Relaxed structures: Fm-3m Mg2Ge(110) on F-43m ZnS(110)

3 cells of Mg2Ge(110) on 4 of ZnS(110), with [1-1-2] along [1-10]; the film is strained by −2.2% and −2.2% in the plane and +1.1% along its normal. The learned potential PET-MAD placed the film on the substrate, for up to three pairs of terminations. DFT then relaxed up to 6 Å on each side of the interface, with the rest of the substrate held and the rest of the film rigid, and the same atoms of each slab alone.

The interface (30 Ge, 60 Mg, 40 S and 40 Zn atoms), relaxed in r2SCAN+rVV10:
170
Lattice="7.595 0 0 0 10.7409 0 0 0 53.76" pbc="T T F"
S 3.796 4.121 6.939
S 7.593 4.121 6.939
S 3.796 9.491 6.939
S 7.593 9.491 6.939
Zn 1.896 3.067 7.504
Zn 5.693 3.067 7.504
Zn 1.896 8.438 7.504
Zn 5.693 8.438 7.504
Zn 0.002 5.366 8.879
Zn 3.799 5.366 8.879
Zn 0.002 10.737 8.879
Zn 3.799 10.737 8.879
S 1.9 1.343 8.98
S 5.697 1.343 8.98
S 1.9 6.714 8.98
S 5.697 6.714 8.98
S 0.001 4.047 10.837
S 3.799 4.047 10.837
S 0.001 9.418 10.837
S 3.799 9.418 10.837
Zn 1.9 2.696 10.886
Zn 5.697 2.696 10.886
Zn 1.9 8.066 10.886
Zn 5.697 8.066 10.886
Zn 0 0 12.757
Zn 3.798 0 12.757
S 1.899 1.343 12.757
S 5.696 1.343 12.757
Zn 0 5.37 12.757
Zn 3.798 5.37 12.757
S 1.899 6.713 12.757
S 5.696 6.713 12.757
Zn 1.899 2.685 14.656
Zn 5.696 2.685 14.656
S 0 4.028 14.656
S 3.798 4.028 14.656
Zn 1.899 8.056 14.656
Zn 5.696 8.056 14.656
S 0 9.398 14.656
S 3.798 9.398 14.656
Zn 0 0 16.555
Zn 3.798 0 16.555
S 1.899 1.343 16.555
S 5.696 1.343 16.555
Zn 0 5.37 16.555
Zn 3.798 5.37 16.555
S 1.899 6.713 16.555
S 5.696 6.713 16.555
Zn 1.899 2.685 18.453
Zn 5.696 2.685 18.453
S 0 4.028 18.453
S 3.798 4.028 18.453
Zn 1.899 8.056 18.453
Zn 5.696 8.056 18.453
S 0 9.398 18.453
S 3.798 9.398 18.453
Zn 3.803 0.005 20.301
S 1.885 1.305 20.279
Zn 0.002 5.371 20.347
Zn 3.82 5.44 20.323
S 5.692 1.357 20.401
S 1.887 6.731 20.387
S 5.732 6.74 20.355
Zn 7.57 10.706 20.397
Zn 1.927 2.819 22.028
S 3.804 9.23 22.104
S 3.836 4.104 22.213
Zn 5.731 2.732 22.325
S 0.018 4.078 22.255
Zn 5.764 7.99 22.334
Zn 1.826 8.002 22.37
S 7.584 9.429 22.367
Zn 3.871 0.268 23.386
S 2.059 1.476 23.849
Zn 0.201 0.134 24.235
S 5.626 6.595 24.192
S 5.635 1.309 24.286
Zn 3.627 5.11 24.279
S 1.798 6.884 24.409
Zn 0.07 5.072 24.464
Mg 3.266 1.475 26.227
Mg 0.774 3.159 26.287
Ge 5.787 7.738 26.291
Mg 0.789 8.464 26.291
Mg 5.908 10.422 26.395
Ge 3.357 4.072 26.479
Mg 5.911 4.81 26.457
Mg 3.291 6.714 26.542
Ge 0.829 0.383 26.615
Ge 4.539 0.436 28.593
Mg 7.082 6.65 28.626
Mg 7.1 1.304 28.732
Mg 4.6 3.132 28.672
Ge 7.134 3.975 28.735
Mg 2.043 4.883 28.697
Ge 1.984 7.578 28.686
Mg 4.482 8.511 28.694
Mg 2.018 10.245 28.72
Mg 3.307 1.315 30.925
Ge 3.314 3.989 30.947
Mg 5.854 4.877 30.945
Mg 3.28 6.67 30.937
Ge 5.813 7.585 30.881
Mg 0.759 8.472 30.945
Mg 5.823 10.28 30.924
Ge 0.772 0.418 30.971
Mg 0.77 3.11 30.966
Ge 4.564 0.416 33.208
Mg 7.104 1.306 33.207
Mg 4.557 3.107 33.207
Ge 7.096 3.996 33.208
Mg 2.04 4.886 33.207
Mg 7.089 6.687 33.207
Ge 2.033 7.577 33.208
Mg 4.572 8.466 33.207
Mg 2.026 10.268 33.207
Ge 0.767 0.416 35.475
Mg 3.306 1.306 35.474
Mg 0.76 3.107 35.474
Ge 3.298 3.996 35.475
Mg 5.838 4.886 35.474
Mg 3.291 6.687 35.474
Ge 5.83 7.577 35.475
Mg 0.775 8.466 35.474
Mg 5.823 10.268 35.474
Ge 4.564 0.416 37.742
Mg 7.104 1.306 37.741
Mg 4.557 3.107 37.741
Ge 7.096 3.996 37.742
Mg 2.04 4.886 37.741
Mg 7.089 6.687 37.741
Ge 2.033 7.577 37.742
Mg 4.572 8.466 37.741
Mg 2.026 10.268 37.741
Ge 0.767 0.416 40.009
Mg 3.306 1.306 40.009
Mg 0.76 3.107 40.009
Ge 3.298 3.996 40.009
Mg 5.838 4.886 40.009
Mg 3.291 6.687 40.009
Ge 5.83 7.577 40.009
Mg 0.775 8.466 40.009
Mg 5.823 10.268 40.009
Ge 4.564 0.416 42.276
Mg 7.104 1.306 42.276
Mg 4.557 3.107 42.276
Ge 7.096 3.996 42.276
Mg 2.04 4.886 42.276
Mg 7.089 6.687 42.276
Ge 2.033 7.577 42.276
Mg 4.572 8.466 42.276
Mg 2.026 10.268 42.276
Ge 0.767 0.415 44.587
Mg 3.326 1.291 44.568
Mg 0.74 3.12 44.567
Ge 3.299 3.995 44.587
Mg 5.858 4.871 44.568
Mg 3.272 6.701 44.567
Ge 5.831 7.576 44.587
Mg 0.794 8.452 44.568
Mg 5.804 10.281 44.567
Mg 7.016 1.364 46.749
Mg 4.646 3.044 46.747
Mg 1.952 4.944 46.749
Mg 7.178 6.625 46.747
Mg 4.484 8.524 46.749
Mg 2.114 10.205 46.747
Ge 4.565 0.413 46.851
Ge 7.097 3.994 46.851
Ge 2.033 7.574 46.851

The strained slab of Fm-3m Mg2Ge(110) alone (30 Ge and 60 Mg atoms), relaxed in r2SCAN+rVV10:
90
Lattice="7.595 0 0 0 10.7409 0 0 0 33.6" pbc="T T F"
Ge 0.768 0.42 6.536
Ge 3.3 4 6.536
Ge 5.831 7.58 6.536
Mg 3.222 1.371 6.656
Mg 0.845 3.049 6.656
Mg 5.754 4.951 6.655
Mg 3.377 6.63 6.656
Mg 0.69 8.531 6.656
Mg 5.908 10.21 6.655
Ge 4.565 0.421 8.821
Mg 7.128 1.295 8.846
Mg 4.534 3.127 8.846
Ge 7.097 4.001 8.821
Mg 2.064 4.876 8.846
Mg 7.066 6.707 8.846
Ge 2.034 7.581 8.821
Mg 4.596 8.456 8.846
Mg 2.003 10.287 8.847
Ge 0.768 0.423 11.141
Mg 3.303 1.318 11.124
Mg 0.764 3.108 11.125
Ge 3.299 4.003 11.141
Mg 5.834 4.899 11.124
Mg 3.296 6.688 11.125
Ge 5.831 7.583 11.141
Mg 0.771 8.479 11.124
Mg 5.828 10.268 11.125
Ge 4.565 0.425 13.392
Mg 7.104 1.315 13.392
Mg 4.558 3.116 13.392
Ge 7.096 4.005 13.392
Mg 2.041 4.895 13.392
Mg 7.089 6.696 13.392
Ge 2.033 7.585 13.392
Mg 4.572 8.475 13.392
Mg 2.026 10.276 13.392
Ge 0.767 0.425 15.659
Mg 3.307 1.315 15.659
Mg 0.76 3.116 15.659
Ge 3.299 4.005 15.659
Mg 5.838 4.895 15.659
Mg 3.292 6.696 15.659
Ge 5.83 7.585 15.659
Mg 0.775 8.475 15.659
Mg 5.823 10.276 15.659
Ge 4.565 0.425 17.927
Mg 7.104 1.315 17.926
Mg 4.558 3.116 17.926
Ge 7.096 4.005 17.927
Mg 2.041 4.895 17.926
Mg 7.089 6.696 17.926
Ge 2.033 7.585 17.927
Mg 4.572 8.475 17.926
Mg 2.026 10.276 17.926
Ge 0.767 0.425 20.194
Mg 3.307 1.315 20.193
Mg 0.76 3.116 20.193
Ge 3.299 4.005 20.194
Mg 5.838 4.895 20.193
Mg 3.292 6.696 20.193
Ge 5.83 7.585 20.194
Mg 0.775 8.475 20.193
Mg 5.823 10.276 20.193
Ge 4.565 0.425 22.461
Mg 7.104 1.315 22.46
Mg 4.558 3.116 22.46
Ge 7.096 4.005 22.461
Mg 2.041 4.895 22.46
Mg 7.089 6.696 22.46
Ge 2.033 7.585 22.461
Mg 4.572 8.475 22.46
Mg 2.026 10.276 22.46
Ge 0.768 0.424 24.772
Mg 3.326 1.3 24.753
Mg 0.741 3.129 24.751
Ge 3.3 4.004 24.772
Mg 5.858 4.88 24.753
Mg 3.272 6.71 24.751
Ge 5.831 7.584 24.772
Mg 0.795 8.46 24.753
Mg 5.804 10.29 24.751
Mg 7.016 1.373 26.934
Mg 4.646 3.053 26.931
Mg 1.953 4.953 26.934
Mg 7.178 6.633 26.931
Mg 4.484 8.533 26.934
Mg 2.115 10.214 26.931
Ge 4.566 0.422 27.035
Ge 7.097 4.003 27.035
Ge 2.034 7.583 27.035
